Relaxed point defects in Ni2Pt3 (P-1)

Each is one defect in a periodic cell, named by the atoms that it adds and removes. Nearby atoms may have rearranged, and its site needn't be the most stable one. Unless it was free, the lattice is the bulk crystal's, which may come from another functional.

One interstitial B atom (BNi28Pt42, net moment 38.3 μB), relaxed in r2SCAN with the lattice free:
71
Lattice="-7.0792 1.9986 6.4197 -3.2179 9.2363 -0.0179 -7.6309 -6.5688 -6.3935" pbc="T T T"
Pt -8.163 -3.793 -5.417
Ni -9.678 -0.285 -4.78
B -6.452 -3.312 -4.362
Pt -11.217 3.097 -4.079
Pt -7.271 -1.438 -4.042
Ni -9.694 -2.698 -3.511
Ni -4.854 -2.683 -3.483
Ni -8.945 1.9 -3.539
Ni -11.951 -3.835 -2.868
Ni -11.236 0.773 -2.869
Ni -6.544 0.792 -2.868
Ni -7.361 -3.914 -2.768
Pt -12.925 4.178 -2.351
Pt -13.65 -0.43 -2.346
Pt -8.988 -0.439 -2.318
Pt -4.289 -0.438 -2.325
Pt -8.247 4.179 -2.342
Ni -11.223 -1.639 -1.623
Ni -6.557 -1.629 -1.581
Ni -15.165 2.997 -1.628
Ni -10.497 2.984 -1.621
Ni -5.833 2.972 -1.627
Pt -13.535 -2.799 -1.072
Pt -12.813 1.844 -1.056
Pt -8.139 1.833 -1.063
Pt -8.888 -2.785 -1.023
Pt -3.478 1.813 -1.049
Pt -7.426 6.442 -1.022
Pt -10.492 0.642 -0.365
Pt -5.841 0.614 -0.373
Pt -1.186 0.56 -0.396
Pt -15.187 0.658 -0.382
Pt -14.451 5.238 -0.377
Pt -5.133 5.218 -0.386
Pt -9.784 5.233 -0.347
Pt -12.774 -0.547 0.292
Pt -8.127 -0.552 0.372
Pt -3.477 -0.571 0.377
Pt -16.748 4.047 0.356
Pt -7.42 4.046 0.362
Pt -12.081 4.056 0.367
Pt -2.773 4.051 0.356
Pt -5.122 2.833 1.044
Pt -4.397 7.434 1.025
Pt -9.055 7.461 1.044
Pt -10.451 -1.769 1.055
Pt -9.774 2.847 1.051
Pt -14.437 2.86 1.056
Ni -12.065 1.716 1.628
Ni -7.427 1.691 1.614
Ni -2.797 1.662 1.624
Ni -15.964 6.198 1.597
Ni -11.356 6.301 1.616
Ni -6.71 6.299 1.605
Pt -9.662 0.508 2.344
Pt -5.019 0.485 2.334
Pt -13.598 5.122 2.344
Pt -8.958 5.113 2.334
Pt -4.299 5.097 2.324
Ni -11.349 3.903 2.876
Ni -6.706 3.879 2.857
Ni -10.639 8.501 2.857
Ni -5.984 8.492 2.857
Ni -8.981 2.762 3.532
Ni -12.911 7.379 3.532
Ni -8.265 7.371 3.523
Pt -6.733 1.518 4.06
Pt -10.669 6.153 4.073
Ni -8.253 4.955 4.777
Ni -12.192 9.572 4.773
Pt -9.855 8.416 5.337
